Relaxed point defects in Nb4N5 (I4/m)

Each is one defect in a periodic cell, named by the atoms that it adds and removes. Nearby atoms may have rearranged, and its site needn't be the most stable one. Unless it was free, the lattice is the bulk crystal's, which may come from another functional.

One interstitial Sc atom (N40Nb32Sc), relaxed in r2SCAN with the lattice free:
73
Lattice="-6.9086 6.8991 0 6.9074 6.898 0 0.0006 -6.8985 -8.5896" pbc="T T T"
N -1.307 -4.126 -8.561
N -2.8 -1.351 -8.583
Nb -4.951 -0.754 -8.58
Nb -1.919 0.693 -8.554
N -4.086 1.275 -8.587
Nb 0.725 1.917 -8.569
Nb -0.723 4.882 -8.549
N -3.434 3.441 -6.569
Nb 1.491 -2.727 -6.47
N -0.639 -2.184 -6.459
Nb -2.735 -1.521 -6.462
N 2.166 -0.678 -6.459
N -2.171 0.615 -6.463
N 4.777 0.604 -6.471
Nb -4.19 1.476 -6.474
Nb 2.733 1.45 -6.477
Nb -1.474 2.675 -6.531
N 3.481 3.397 -6.469
Nb 1.532 4.125 -6.479
Nb -2.672 5.403 -6.514
N 2.138 6.224 -6.461
N -6.252 2.104 -6.447
N 0.648 2.091 -6.444
Nb 5.453 2.667 -6.394
N -0.609 4.738 -6.426
Nb -0.661 -1.971 -4.306
Nb 1.918 -0.685 -4.306
N 0.008 -0.008 -4.306
Sc -1.972 0.657 -4.306
N -4.127 1.316 -4.306
N 2.814 1.312 -4.306
Nb 0.774 1.931 -4.306
N -1.376 2.779 -4.306
N 5.535 2.785 -4.306
Nb -3.491 3.42 -4.306
N -5.572 4.035 -4.306
N 1.352 4.074 -4.306
Nb -0.661 4.944 -4.306
N -2.806 5.498 -4.306
N 4.166 5.497 -4.306
Nb 2.109 6.065 -4.306
N 0.033 6.821 -4.306
Nb -1.994 7.589 -4.306
Nb 0.601 8.72 -4.306
N 0.648 2.091 -2.167
N -0.609 4.738 -2.185
N 6.269 4.714 -2.152
N -4.743 6.221 -2.152
N 2.138 6.224 -2.15
N 0.655 9.002 -2.164
Nb -1.455 9.566 -2.217
N -2.171 0.615 -2.148
Nb 2.733 1.45 -2.134
Nb -1.474 2.675 -2.08
N 3.481 3.397 -2.143
Nb 1.532 4.125 -2.132
Nb -5.418 4.172 -2.142
Nb -2.672 5.403 -2.098
Nb 4.172 5.377 -2.149
N -2.132 7.503 -2.14
Nb 2.717 8.374 -2.137
N -3.434 3.441 -2.043
Nb -0.723 4.882 -0.062
Nb 4.988 7.591 -0.057
N -1.308 9.672 -0.051
Nb 0.725 1.917 -0.042
N 1.324 4.052 -0.003
N 4.107 5.547 -0.028
Nb 1.957 6.144 -0.032
N 0.009 6.851 -0.002
N 2.822 8.173 -0.025
N 1.324 10.951 -0.019
N 0.008 13.75 -0.02
